Relaxed point defects in LiAl2Te2Sb (Cmc21)

Each is one defect in a periodic cell, named by the atoms that it adds and removes. Nearby atoms may have rearranged, and its site needn't be the most stable one. Unless it was free, the lattice is the bulk crystal's, which may come from another functional.

Al in place of one Te atom (Al17Li8Sb8Te15, charge +4, atomic moments summing to 0.4 μB), loosely relaxed in r2SCAN+rVV10:
48
Lattice="-8.5711 0 7.1552 -8.5711 0 -7.1552 -6.4283 -11.5469 0" pbc="T T T"
Sb -13.018 -6.426 -4.662
Te -10.825 -2.677 -4.545
Al -10.851 -5.11 -3.681
Al -15.159 -5.034 -3.69
Al -11.538 -8.326 -3.586
Li -8.615 -1.609 -3.587
Al -17.785 -8.593 -3.452
Li -12.947 -1.41 -3.526
Al -14.748 -7.668 -2.49
Te -12.666 -8.814 -1.191
Te -16.885 -8.933 -1.043
Sb -15.066 -5.224 -0.98
Sb -6.504 -5.192 -1.012
Sb -10.739 -5.115 -1.016
Te -8.52 -9.001 -0.921
Te -8.631 -1.413 -0.903
Te -12.927 -1.428 -0.843
Te -4.384 -1.441 -0.842
Li -6.287 -10.354 -0.216
Al -8.629 -6.497 -0.194
Al -4.343 -6.474 -0.22
Li -19.124 -10.402 -0.055
Li -14.671 -10.478 0.007
Li -10.598 -10.442 -0.008
Al -17.266 -6.433 -0.047
Al -12.815 -6.373 -0.036
Al -15.051 -2.674 0.023
Al -10.763 -2.674 0.032
Al -6.513 -2.735 -0.009
Al -2.238 -2.723 0.011
Sb -8.684 -6.365 2.495
Sb -17.326 -6.596 2.631
Sb -12.931 -6.52 2.604
Te -15.061 -2.849 2.602
Te -10.795 -2.632 2.635
Te -6.532 -2.629 2.613
Te -19.024 -10.446 2.665
Te -14.871 -10.311 2.706
Te -10.75 -10.343 2.705
Al -15.123 -5.288 3.484
Al -10.857 -5.08 3.452
Al -16.968 -9.07 3.606
Al -12.843 -8.963 3.62
Li -13.012 -1.467 3.626
Li -8.672 -1.35 3.652
Sb -10.779 -5.158 6.124
Te -12.676 -8.968 6.234
Te -8.645 -1.429 6.373

Al in place of one Te atom (Al17Li8Sb8Te15, charge -2, atomic moments summing to 0.2 μB), relaxed in r2SCAN+rVV10:
48
Lattice="-8.5711 0 7.1552 -8.5711 0 -7.1552 -6.4283 -11.5469 0" pbc="T T T"
Al -14.901 -10.371 -4.744
Sb -12.849 -6.476 -4.491
Te -10.777 -2.646 -4.493
Al -14.982 -5.122 -3.676
Al -10.732 -5.131 -3.663
Al -16.751 -9.057 -3.586
Li -12.903 -1.198 -3.561
Al -13.13 -9.038 -3.537
Li -8.651 -1.296 -3.547
Sb -14.978 -5.109 -0.971
Sb -10.696 -5.085 -0.965
Sb -6.417 -5.086 -0.957
Te -17.142 -8.859 -0.897
Te -12.828 -8.859 -0.862
Te -8.572 -8.819 -0.901
Te -12.901 -1.309 -0.793
Te -8.604 -1.281 -0.792
Te -4.302 -1.31 -0.806
Li -6.45 -10.358 -0.278
Al -17.124 -6.412 -0.071
Al -12.832 -6.403 -0.061
Al -8.552 -6.362 -0.011
Al -4.294 -6.409 -0.01
Al -2.184 -2.685 0.043
Al -10.744 -2.633 0.043
Al -6.449 -2.626 0.039
Li -19.274 -10.185 0.114
Li -10.689 -10.198 0.118
Li -14.994 -10.139 0.115
Al -15.024 -2.665 0.056
Sb -17.122 -6.379 2.61
Sb -12.829 -6.394 2.618
Sb -8.54 -6.469 2.66
Te -15.064 -2.617 2.678
Te -10.797 -2.637 2.661
Te -6.453 -2.625 2.655
Te -19.266 -10.112 2.834
Te -10.635 -10.132 2.832
Te -14.965 -10.144 2.856
Al -14.974 -5.106 3.502
Al -10.667 -5.13 3.502
Li -8.634 -1.277 3.504
Al -12.767 -8.86 3.632
Al -17.147 -8.836 3.635
Li -12.924 -1.186 3.58
Sb -10.726 -5.136 6.198
Te -8.614 -1.473 6.23
Te -12.865 -8.865 6.256

Te in place of one Sb atom (Al32Li16Sb15Te33, charge +1), relaxed in r2SCAN+rVV10:
96
Lattice="4.2856 0 14.3104 6.4283 -11.5469 -7.1552 6.4283 11.5469 -7.1552" pbc="T T T"
Te 10.744 -2.662 -11.66
Li 12.854 -1.276 -10.677
Al 10.729 2.671 -10.7
Sb 10.711 -5.124 -8.12
Te 10.724 2.646 -8.083
Sb 8.596 6.44 -8.137
Te 8.569 -1.352 -7.963
Te 12.855 -1.333 -7.946
Al 10.737 5.123 -7.269
Al 8.552 -6.421 -7.244
Li 6.431 -10.24 -7.117
Al 6.421 -2.665 -7.12
Al 10.714 -2.649 -7.112
Li 8.591 1.287 -7.14
Li 12.868 1.306 -7.115
Sb 4.292 -6.423 -4.562
Sb 8.575 -6.425 -4.566
Te 6.43 5.121 -4.559
Sb 10.726 5.103 -4.582
Te 6.426 -2.645 -4.506
Te 10.709 -2.647 -4.5
Te 8.535 8.884 -4.506
Te 6.44 -10.199 -4.383
Te 12.864 1.337 -4.375
Te 4.289 1.368 -4.397
Te 8.582 1.37 -4.4
Al 6.434 -5.127 -3.676
Al 10.706 -5.128 -3.668
Al 4.202 6.445 -3.63
Al 8.659 6.444 -3.631
Al 8.579 -8.877 -3.541
Li 4.286 -1.29 -3.545
Li 8.564 -1.288 -3.546
Li 12.855 -1.304 -3.536
Al 6.435 2.586 -3.508
Al 10.743 2.663 -3.516
Sb 6.435 -5.111 -0.992
Sb 10.705 -5.111 -0.987
Sb 8.576 6.423 -0.964
Te 8.578 -8.895 -0.927
Te 2.153 2.645 -0.914
Te 10.714 2.643 -0.91
Te 6.439 2.665 -0.917
Te 4.281 -1.342 -0.799
Te 8.566 -1.336 -0.803
Te 12.849 -1.336 -0.794
Al 8.568 -6.417 -0.099
Al 6.43 5.145 -0.067
Al 10.734 5.124 -0.087
Al 6.428 -2.663 0.037
Al 10.705 -2.661 0.041
Al 2.136 -2.647 0.024
Al 14.991 -2.646 0.025
Li 4.293 1.297 0.042
Al 8.567 8.898 0.044
Li 8.579 1.295 0.053
Li 12.863 1.303 0.051
Sb 8.57 -6.431 2.586
Sb 12.846 -6.446 2.576
Sb 6.425 5.116 2.611
Sb 10.721 5.12 2.6
Te 6.41 -2.647 2.652
Te 10.718 -2.649 2.656
Te 8.571 8.891 2.66
Te 4.289 1.339 2.777
Te 8.582 1.341 2.793
Te 12.868 1.343 2.793
Al 6.437 -5.122 3.495
Al 10.704 -5.123 3.493
Al 8.579 6.41 3.482
Al 12.865 6.42 3.473
Al 8.576 -8.878 3.625
Li 4.263 -1.306 3.614
Li 8.564 -1.308 3.613
Li 12.868 -1.307 3.609
Al 6.431 2.653 3.618
Al 10.725 2.665 3.611
Te 8.572 -8.897 6.238
Sb 6.432 -5.116 6.176
Sb 10.71 -5.118 6.172
Te 6.427 2.643 6.234
Sb 8.549 6.435 6.182
Te 10.721 2.646 6.251
Te 4.282 -1.347 6.355
Te 8.564 -1.347 6.352
Te 10.707 10.213 6.356
Al 6.403 5.122 7.045
Al 10.718 5.146 6.959
Al 8.57 -6.416 7.065
Al 6.424 -2.666 7.196
Li 4.283 1.293 7.191
Li 8.566 1.289 7.173
Te 6.425 -2.643 9.815
Te 4.288 1.34 9.932
Li 4.281 -1.299 10.771
Al 6.412 2.661 10.792

Al in place of one Li atom (Al33Li15Sb16Te32, charge +2), relaxed in r2SCAN+rVV10:
96
Lattice="4.2856 0 14.3104 6.4283 -11.5469 -7.1552 6.4283 11.5469 -7.1552" pbc="T T T"
Te 10.703 -2.643 -11.658
Al 10.735 2.645 -10.766
Li 12.855 -1.314 -10.745
Sb 8.573 6.399 -8.153
Sb 10.738 -5.063 -8.143
Te 8.539 -1.337 -7.977
Te 10.701 2.596 -8.047
Te 12.86 -1.201 -7.937
Al 8.59 -6.382 -7.253
Li 6.443 -10.247 -7.153
Al 10.728 5.183 -7.209
Al 6.398 -2.668 -7.114
Al 10.636 -2.629 -7.08
Li 8.492 1.241 -7.078
Al 12.861 1.38 -7.135
Sb 4.291 -6.434 -4.569
Sb 8.584 -6.417 -4.56
Sb 6.422 5.123 -4.569
Te 6.427 -2.652 -4.5
Te 10.704 -2.638 -4.484
Te 12.864 1.386 -4.467
Sb 10.712 5.163 -4.548
Te 8.58 8.902 -4.504
Te 6.439 -10.234 -4.39
Te 4.287 1.339 -4.38
Te 8.548 1.333 -4.373
Al 6.432 -5.13 -3.689
Al 10.731 -5.134 -3.668
Al 4.287 6.428 -3.677
Al 8.543 6.437 -3.671
Al 8.573 -8.894 -3.615
Al 10.619 2.721 -3.56
Li 4.287 -1.299 -3.535
Li 8.556 -1.306 -3.528
Li 12.854 -1.322 -3.538
Al 6.403 2.678 -3.528
Sb 6.426 -5.12 -1.004
Sb 10.719 -5.137 -0.987
Te 10.726 2.666 -0.962
Sb 8.549 6.478 -0.989
Te 8.591 -8.947 -0.893
Te 2.164 2.683 -0.913
Te 6.429 2.666 -0.913
Te 4.286 -1.351 -0.798
Te 8.565 -1.349 -0.803
Te 12.844 -1.341 -0.813
Al 8.557 -6.359 -0.056
Al 6.427 5.149 -0.093
Al 10.705 5.163 -0.115
Al 2.152 -2.679 0.033
Al 6.425 -2.657 0.047
Al 10.699 -2.667 0.04
Al 15.002 -2.651 0.033
Li 4.289 1.298 0.043
Li 8.58 1.304 0.02
Li 12.846 1.296 0.043
Al 8.653 8.914 0.076
Sb 8.585 -6.386 2.606
Sb 12.866 -6.422 2.591
Sb 6.437 5.129 2.583
Sb 10.711 5.125 2.567
Te 6.438 -2.648 2.659
Te 10.708 -2.636 2.652
Te 8.578 8.916 2.668
Te 4.294 1.339 2.796
Te 8.577 1.341 2.761
Te 12.863 1.343 2.792
Al 6.436 -5.109 3.512
Al 10.75 -5.104 3.492
Al 8.578 6.418 3.482
Al 12.853 6.406 3.471
Al 8.683 -8.831 3.592
Li 4.293 -1.306 3.602
Li 8.573 -1.289 3.622
Li 12.851 -1.299 3.6
Al 6.451 2.678 3.611
Al 10.702 2.68 3.605
Te 8.553 -8.924 6.191
Sb 6.439 -5.115 6.183
Sb 10.718 -5.118 6.174
Te 6.416 2.661 6.227
Te 10.733 2.659 6.222
Sb 8.571 6.441 6.165
Te 4.322 -1.341 6.335
Te 8.569 -1.327 6.356
Te 10.729 10.195 6.357
Al 8.578 -6.434 7.043
Al 6.443 5.137 7.069
Al 10.702 5.136 7.062
Al 6.459 -2.665 7.209
Li 4.37 1.236 7.23
Li 8.575 1.311 7.19
Te 6.435 -2.657 9.82
Te 4.324 1.328 9.938
Li 4.302 -1.31 10.785
Al 6.462 2.681 10.784

One interstitial Li atom (Al32Li17Sb16Te32, charge +1), relaxed in r2SCAN+rVV10:
97
Lattice="4.2856 0 14.3104 6.4283 -11.5469 -7.1552 6.4283 11.5469 -7.1552" pbc="T T T"
Te 10.693 -2.65 -11.647
Li 12.844 -1.299 -10.693
Al 10.716 2.662 -10.691
Sb 10.711 -5.109 -8.135
Te 10.715 2.645 -8.076
Sb 8.56 6.433 -8.145
Te 8.57 -1.34 -7.953
Te 12.847 -1.338 -7.954
Al 10.7 5.129 -7.273
Al 8.602 -6.436 -7.236
Li 6.429 -10.256 -7.107
Al 6.468 -2.681 -7.095
Al 10.714 -2.66 -7.098
Li 8.569 1.303 -7.112
Li 12.857 1.299 -7.11
Sb 4.283 -6.423 -4.551
Sb 8.573 -6.422 -4.556
Sb 6.422 5.114 -4.571
Sb 10.649 5.078 -4.589
Te 6.419 -2.649 -4.49
Te 10.698 -2.626 -4.481
Te 8.568 8.894 -4.486
Te 6.434 -10.201 -4.372
Te 4.293 1.32 -4.394
Te 8.563 1.327 -4.371
Te 12.864 1.345 -4.372
Al 6.429 -5.135 -3.665
Al 10.707 -5.107 -3.666
Al 4.303 6.422 -3.661
Al 8.546 6.417 -3.662
Al 8.571 -8.875 -3.526
Li 4.292 -1.298 -3.501
Li 8.556 -1.3 -3.507
Li 12.847 -1.293 -3.51
Al 10.708 2.639 -3.535
Al 6.425 2.663 -3.543
Sb 6.426 -5.121 -0.977
Sb 10.708 -5.123 -0.977
Sb 8.561 6.433 -0.983
Te 8.568 -8.892 -0.907
Te 2.138 2.641 -0.92
Te 10.723 2.65 -0.921
Te 6.408 2.656 -0.927
Te 4.292 -1.35 -0.759
Te 12.833 -1.352 -0.762
Te 8.563 -1.343 -0.76
Al 8.567 -6.413 -0.087
Al 6.42 5.133 -0.091
Al 10.677 5.119 -0.086
Al 14.993 -2.671 0.047
Li 4.282 1.299 0.048
Li 8.561 1.321 -0.009
Li 12.855 1.295 0.047
Al 2.13 -2.671 0.053
Al 6.431 -2.678 0.055
Al 10.695 -2.681 0.056
Al 8.55 8.884 0.052
Sb 12.919 -6.47 2.568
Sb 8.567 -6.416 2.614
Sb 6.416 5.151 2.591
Sb 10.719 5.151 2.588
Te 6.43 -2.677 2.708
Te 10.691 -2.681 2.708
Te 8.572 1.471 2.711
Te 8.562 8.913 2.665
Te 12.853 1.35 2.777
Te 4.286 1.353 2.782
Al 6.336 -5.208 3.47
Al 10.802 -5.212 3.468
Li 8.549 -1.066 3.515
Al 8.567 6.431 3.481
Al 12.86 6.434 3.485
Al 8.571 -8.881 3.637
Li 4.271 -1.285 3.628
Li 12.847 -1.287 3.625
Al 6.404 2.708 3.617
Al 10.74 2.707 3.62
Li 8.566 -3.645 4.525
Te 8.57 -8.902 6.25
Sb 6.414 -5.135 6.179
Sb 10.726 -5.142 6.177
Te 6.426 2.645 6.228
Te 10.713 2.65 6.23
Sb 8.571 6.431 6.162
Te 8.568 -1.403 6.304
Te 4.27 -1.341 6.36
Te 10.707 10.199 6.36
Al 6.435 5.128 7.039
Al 8.569 -6.43 7.083
Al 10.705 5.132 7.056
Al 6.378 -2.673 7.218
Li 4.282 1.304 7.198
Li 8.571 1.279 7.165
Te 6.435 -2.626 9.823
Te 4.279 1.35 9.934
Li 4.275 -1.29 10.779
Al 6.439 2.634 10.774

One Li vacancy (Al32Li15Sb16Te32, charge -1), relaxed in r2SCAN+rVV10:
95
Lattice="4.2856 0 14.3104 6.4283 -11.5469 -7.1552 6.4283 11.5469 -7.1552" pbc="T T T"
Te 10.716 -2.639 -11.647
Li 12.843 -1.273 -10.614
Al 10.732 2.665 -10.62
Sb 10.713 -5.105 -8.132
Sb 8.579 6.42 -8.135
Te 10.878 2.598 -8.031
Te 8.572 -1.336 -7.937
Te 12.843 -1.221 -7.874
Al 10.714 5.07 -7.269
Al 8.57 -6.405 -7.233
Li 6.422 -10.244 -7.118
Al 6.43 -2.66 -7.111
Al 10.758 -2.634 -7.123
Li 8.657 1.344 -7.133
Sb 6.427 5.127 -4.557
Sb 10.709 5.112 -4.572
Sb 4.288 -6.439 -4.548
Sb 8.57 -6.439 -4.548
Te 6.419 -2.649 -4.493
Te 10.711 -2.647 -4.492
Te 12.857 1.382 -4.522
Te 8.542 8.904 -4.485
Te 6.433 -10.192 -4.392
Te 4.288 1.35 -4.37
Te 8.581 1.355 -4.377
Al 6.429 -5.134 -3.658
Al 10.709 -5.126 -3.669
Al 4.284 6.422 -3.66
Al 8.58 6.414 -3.667
Li 12.846 -1.225 -3.571
Al 8.562 -8.88 -3.463
Li 4.275 -1.298 -3.533
Li 8.565 -1.29 -3.541
Al 10.772 2.648 -3.549
Al 6.443 2.67 -3.536
Sb 6.425 -5.13 -0.974
Sb 10.698 -5.129 -0.984
Sb 8.564 6.442 -0.983
Te 8.414 -8.95 -0.876
Te 2.14 2.659 -0.916
Te 6.424 2.652 -0.917
Te 10.718 2.658 -0.918
Te 4.276 -1.343 -0.789
Te 8.564 -1.341 -0.794
Te 12.847 -1.345 -0.803
Al 8.565 -6.475 -0.114
Al 6.426 5.139 -0.093
Al 10.707 5.139 -0.092
Al 6.421 -2.677 0.042
Al 10.706 -2.675 0.04
Al 14.99 -2.665 0.044
Li 8.576 1.308 0.046
Li 12.858 1.303 0.05
Al 8.501 8.912 0.026
Al 2.135 -2.675 0.052
Li 4.28 1.303 0.054
Sb 8.568 -6.434 2.583
Sb 12.855 -6.42 2.598
Sb 6.426 5.121 2.596
Sb 10.716 5.123 2.596
Te 6.413 -2.645 2.661
Te 10.713 -2.649 2.661
Te 8.551 8.897 2.658
Te 4.28 1.354 2.794
Te 8.576 1.354 2.793
Te 12.87 1.353 2.791
Al 6.425 -5.14 3.474
Al 10.699 -5.137 3.487
Al 8.569 6.421 3.484
Al 12.863 6.414 3.491
Al 8.515 -8.897 3.606
Li 4.267 -1.294 3.629
Li 8.563 -1.298 3.62
Li 12.853 -1.29 3.632
Al 6.423 2.67 3.628
Al 10.732 2.671 3.626
Te 8.566 -8.892 6.233
Sb 6.426 -5.117 6.167
Sb 10.708 -5.117 6.174
Te 6.411 2.649 6.248
Te 10.738 2.651 6.246
Sb 8.568 6.426 6.173
Te 4.263 -1.336 6.371
Te 8.56 -1.34 6.366
Te 10.711 10.198 6.353
Al 8.565 -6.415 7.076
Al 6.42 5.138 7.066
Al 10.716 5.138 7.066
Al 6.401 -2.662 7.195
Li 4.205 1.343 7.178
Li 8.575 1.313 7.195
Te 6.415 -2.648 9.817
Te 4.276 1.356 9.934
Li 4.265 -1.292 10.763
Al 6.419 2.669 10.775

Li in place of one Al atom (Al31Li17Sb16Te32, charge -2), relaxed in r2SCAN+rVV10:
96
Lattice="4.2856 0 14.3104 6.4283 -11.5469 -7.1552 6.4283 11.5469 -7.1552" pbc="T T T"
Te 10.707 -2.655 -11.659
Li 12.835 -1.279 -10.678
Al 10.706 2.722 -10.696
Sb 8.568 6.446 -8.15
Sb 10.676 -5.085 -8.12
Te 10.716 2.699 -8.073
Te 8.704 -1.207 -7.996
Te 12.886 -1.338 -7.946
Al 8.471 -6.363 -7.29
Al 10.669 -2.579 -7.153
Al 10.719 5.169 -7.235
Li 6.421 -10.222 -7.12
Li 6.414 -2.389 -7.112
Li 8.601 1.327 -7.102
Li 12.845 1.307 -7.122
Sb 4.315 -6.387 -4.583
Sb 8.533 -6.385 -4.583
Sb 6.416 5.122 -4.555
Te 10.716 -2.632 -4.51
Sb 10.708 5.132 -4.548
Te 8.546 8.896 -4.486
Te 6.42 -10.178 -4.371
Te 6.418 -2.589 -4.441
Te 4.285 1.329 -4.353
Te 8.566 1.335 -4.351
Te 12.849 1.349 -4.371
Al 10.684 -5.107 -3.689
Al 6.423 -5.003 -3.673
Al 8.558 6.412 -3.651
Al 4.27 6.412 -3.643
Al 8.561 -8.824 -3.544
Li 4.292 -1.351 -3.51
Li 8.543 -1.347 -3.502
Li 12.841 -1.301 -3.528
Al 6.422 2.665 -3.529
Al 10.699 2.674 -3.533
Sb 6.428 -5.109 -0.981
Sb 10.689 -5.09 -0.995
Sb 8.562 6.422 -0.968
Te 8.566 -8.876 -0.921
Te 2.15 2.662 -0.914
Te 6.425 2.672 -0.908
Te 10.711 2.672 -0.914
Te 4.263 -1.32 -0.765
Te 8.573 -1.315 -0.756
Te 12.846 -1.339 -0.784
Al 8.559 -6.396 -0.072
Al 6.39 5.164 -0.093
Al 10.738 5.163 -0.093
Al 2.131 -2.656 0.05
Al 6.419 -2.663 0.037
Al 14.993 -2.661 0.042
Li 8.57 1.327 0.048
Li 12.851 1.313 0.042
Al 8.554 8.887 0.042
Al 10.696 -2.658 0.09
Li 4.282 1.322 0.051
Sb 8.573 -6.416 2.605
Sb 12.844 -6.421 2.595
Sb 6.413 5.138 2.598
Sb 10.72 5.134 2.598
Te 6.409 -2.651 2.653
Te 10.712 -2.674 2.69
Te 8.562 8.9 2.669
Te 4.277 1.369 2.791
Te 8.571 1.37 2.777
Te 12.854 1.375 2.773
Al 6.429 -5.127 3.516
Al 8.568 6.419 3.484
Al 12.877 6.438 3.46
Al 8.569 -8.867 3.629
Al 10.713 -5.162 3.59
Li 4.272 -1.286 3.625
Li 8.545 -1.296 3.647
Al 6.43 2.687 3.627
Al 10.715 2.683 3.627
Li 12.868 -1.288 3.656
Te 8.55 -8.884 6.239
Sb 6.45 -5.083 6.192
Sb 10.708 -4.94 6.217
Te 6.413 2.699 6.244
Sb 8.566 6.435 6.169
Te 8.409 -1.204 6.306
Te 10.709 2.661 6.25
Te 4.222 -1.34 6.359
Te 10.704 10.22 6.357
Al 8.655 -6.361 7.02
Al 6.441 -2.576 7.149
Al 10.715 5.147 7.066
Al 6.401 5.174 7.069
Li 4.281 1.303 7.185
Li 8.534 1.324 7.21
Te 6.403 -2.636 9.794
Te 4.284 1.353 9.933
Li 4.282 -1.296 10.766
Al 6.44 2.674 10.783
